Relaxed structures: Ba(110) on N-ended Ta2N(−12−11) (ε-Fe2N structure)

The metal film is strained to fit the substrate, and the learned potential PET-MAD placed it. DFT then relaxed the substrate's upper half and the film's two nearest planes, with the rest of the film rigid.

The strained film alone (24 Ba atoms), relaxed in r2SCAN+rVV10:
24
Lattice="-5.7922 7.0747 0 -8.6411 -7.0747 0 0 0 32.0583" pbc="T T F"
Ba -7.836 -5.473 15.926
Ba -10.708 -1.91 15.89
Ba -5.936 -1.911 15.858
Ba -8.814 1.608 15.935
Ba -3.995 1.637 15.935
Ba -6.89 5.144 15.874
Ba -3.508 -1.943 19.35
Ba -8.324 -1.942 19.371
Ba -11.223 1.601 19.39
Ba -6.406 1.592 19.387
Ba -1.589 1.593 19.397
Ba -4.48 5.13 19.355
Ba -7.844 -5.573 22.96
Ba -10.741 -2.036 22.96
Ba -5.929 -2.036 22.96
Ba -8.826 1.501 22.96
Ba -4.014 1.502 22.96
Ba -6.911 5.039 22.96
Ba -8.335 -2.036 26.502
Ba -3.524 -2.036 26.502
Ba -11.231 1.502 26.502
Ba -6.42 1.501 26.502
Ba -1.609 1.501 26.502
Ba -4.505 5.039 26.502

The substrate's slab alone (24 N and 48 Ta atoms), relaxed in r2SCAN+rVV10:
72
Lattice="-5.7922 7.0747 0 -8.6411 -7.0747 0 0 0 32.0583" pbc="T T F"
N -8.851 -5.278 5.5
N -12.713 -0.562 5.501
N -5.496 -0.562 5.501
N -7.427 1.796 5.5
Ta -8.592 -3.21 5.649
Ta -10.634 -0.716 5.649
Ta -3.417 -0.716 5.649
Ta -7.167 3.865 5.649
Ta -12.475 1.602 5.676
Ta -5.259 1.602 5.676
Ta -5.735 -2.687 5.88
Ta -9.558 1.981 5.88
Ta -2.342 1.981 5.88
Ta -4.311 4.387 5.88
Ta -7.58 -0.298 5.95
Ta -0.363 -0.298 5.95
N -9.099 -1.541 6.813
N -1.882 -1.541 6.813
Ta -8.698 -5.167 7.843
Ta -10.605 -2.775 7.81
Ta -3.389 -2.775 7.81
Ta -12.574 -0.433 7.844
Ta -5.357 -0.433 7.844
Ta -7.274 1.908 7.843
N -5.528 -2.589 7.971
N -9.42 2.165 7.97
N -2.204 2.165 7.97
N -4.104 4.486 7.971
Ta -7.668 -2.338 8.197
Ta -9.597 0.018 8.198
Ta -2.381 0.018 8.198
Ta -11.54 2.368 8.208
Ta -4.323 2.368 8.208
Ta -6.243 4.736 8.197
N -7.217 -5.908 9.18
N -5.792 1.166 9.18
Ta -5.346 -2.418 10.13
Ta -9.217 2.31 10.13
Ta -2 2.31 10.13
Ta -3.922 4.657 10.13
Ta -7.249 -0.027 10.2
Ta -0.033 -0.027 10.2
N -7.47 -2.146 10.374
N -9.37 0.175 10.374
N -2.153 0.175 10.374
N -6.046 4.929 10.374
Ta -7.627 -4.297 10.512
Ta -9.603 -1.954 10.54
Ta -2.386 -1.954 10.54
Ta -11.509 0.445 10.512
Ta -4.293 0.445 10.512
Ta -6.203 2.778 10.512
N -11.124 -3.199 11.489
N -3.907 -3.199 11.489
Ta -5.411 -4.43 12.395
Ta -3.986 2.645 12.395
Ta -7.275 -2.021 12.537
Ta -9.209 0.342 12.537
Ta -1.992 0.342 12.537
Ta -5.85 5.054 12.537
Ta -9.568 -4.039 12.614
Ta -11.64 -1.508 12.614
Ta -4.424 -1.508 12.614
Ta -8.143 3.036 12.614
Ta -7.734 -6.333 12.798
N -7.48 -4.163 12.835
N -11.35 0.563 12.835
N -4.133 0.563 12.835
Ta -6.31 0.742 12.798
N -6.056 2.912 12.835
N -7.737 -0.426 13.645
N -0.52 -0.426 13.645

The strained film alone (24 Ba atoms), relaxed in r2SCAN+rVV10:
24
Lattice="-5.7922 7.0747 0 -8.6411 -7.0747 0 0 0 32.0583" pbc="T T F"
Ba -8.086 -4.85 15.599
Ba -10.982 -1.313 15.599
Ba -6.171 -1.313 15.599
Ba -9.067 2.225 15.599
Ba -4.256 2.225 15.599
Ba -7.152 5.762 15.599
Ba -8.583 -1.32 19.08
Ba -3.772 -1.32 19.08
Ba -11.479 2.217 19.08
Ba -6.668 2.217 19.08
Ba -1.857 2.217 19.08
Ba -4.753 5.754 19.08
Ba -8.089 -4.859 22.663
Ba -10.985 -1.322 22.663
Ba -6.174 -1.322 22.663
Ba -9.07 2.215 22.663
Ba -4.259 2.215 22.663
Ba -7.155 5.753 22.663
Ba -8.579 -1.322 26.205
Ba -3.768 -1.322 26.205
Ba -11.475 2.215 26.205
Ba -6.664 2.215 26.205
Ba -1.853 2.215 26.205
Ba -4.749 5.753 26.205
